Relaxed crystal structures

TiO2 (C2/m), relaxed in r2SCAN:
{"group": "C2/m", "cell": {"a": 12.2, "b": 3.749, "c": 13.197, "beta": 108.85}, "sites": [["Ti", "4i", 0.2686, 0, 0.1088], ["Ti", "4i", 0.9676, 0, 0.1035], ["Ti", "4i", 0.0657, 0, 0.3922], ["Ti", "4i", 0.3584, 0, 0.3978], ["O", "4i", 0.1029, 0, 0.0681], ["O", "4i", 0.4289, 0, 0.098], ["O", "4i", 0.7862, 0, 0.0761], ["O", "4i", 0.0173, 0, 0.2507], ["O", "4i", 0.3103, 0, 0.2505], ["O", "4i", 0.2214, 0, 0.4171], ["O", "4i", 0.9006, 0, 0.4191], ["O", "4i", 0.5509, 0, 0.426]]}

TiO2 (C2/m), relaxed in PBEsol:
{"group": "C2/m", "cell": {"a": 12.165, "b": 3.748, "c": 13.144, "beta": 108.91}, "sites": [["Ti", "4i", 0.269, 0, 0.1085], ["Ti", "4i", 0.9669, 0, 0.1029], ["Ti", "4i", 0.0651, 0, 0.3927], ["Ti", "4i", 0.3589, 0, 0.3986], ["O", "4i", 0.103, 0, 0.0681], ["O", "4i", 0.4291, 0, 0.0977], ["O", "4i", 0.7859, 0, 0.0758], ["O", "4i", 0.0164, 0, 0.2507], ["O", "4i", 0.3111, 0, 0.2507], ["O", "4i", 0.2211, 0, 0.4171], ["O", "4i", 0.9006, 0, 0.4194], ["O", "4i", 0.5511, 0, 0.4264]]}

TiO2 (Fmm2), relaxed in r2SCAN:
{"group": "Fmm2", "cell": {"a": 3.748, "b": 37.519, "c": 12.181}, "sites": [["Ti", "8c", 0, 0.0477, 0.7705], ["Ti", "8c", 0, 0.0479, 0.0672], ["Ti", "8c", 0, 0.1193, 0.2306], ["Ti", "8c", 0, 0.1185, 0.9325], ["Ti", "8c", 0, 0.2148, 0.9312], ["Ti", "8c", 0, 0.2152, 0.2221], ["O", "4a", 0, 0, 0.7878], ["O", "4a", 0, 0, 0.0539], ["O", "8c", 0, 0.0615, 0.9206], ["O", "8c", 0, 0.05, 0.6071], ["O", "8c", 0, 0.0574, 0.2405], ["O", "8c", 0, 0.1062, 0.0797], ["O", "8c", 0, 0.1162, 0.3947], ["O", "8c", 0, 0.1084, 0.7593], ["O", "8c", 0, 0.1673, 0.9298], ["O", "8c", 0, 0.1667, 0.2227], ["O", "8c", 0, 0.2225, 0.0776], ["O", "8c", 0, 0.2241, 0.7525], ["O", "8c", 0, 0.2243, 0.4001]]}

TiO2 (Cmce), relaxed in r2SCAN:
{"group": "Cmce", "cell": {"a": 3.753, "b": 12.189, "c": 24.963}, "sites": [["Ti", "8f", 0, 0.2308, 0.0536], ["Ti", "8f", 0, 0.932, 0.0526], ["Ti", "8f", 0, 0.9313, 0.1973], ["Ti", "8f", 0, 0.2222, 0.1978], ["O", "8f", 0, 0.0793, 0.0342], ["O", "8f", 0, 0.3948, 0.0489], ["O", "8f", 0, 0.7597, 0.0379], ["O", "8f", 0, 0.9299, 0.1258], ["O", "8f", 0, 0.223, 0.1249], ["O", "8f", 0, 0.0776, 0.2087], ["O", "8f", 0, 0.7525, 0.2111], ["O", "8f", 0, 0.4003, 0.2115]]}
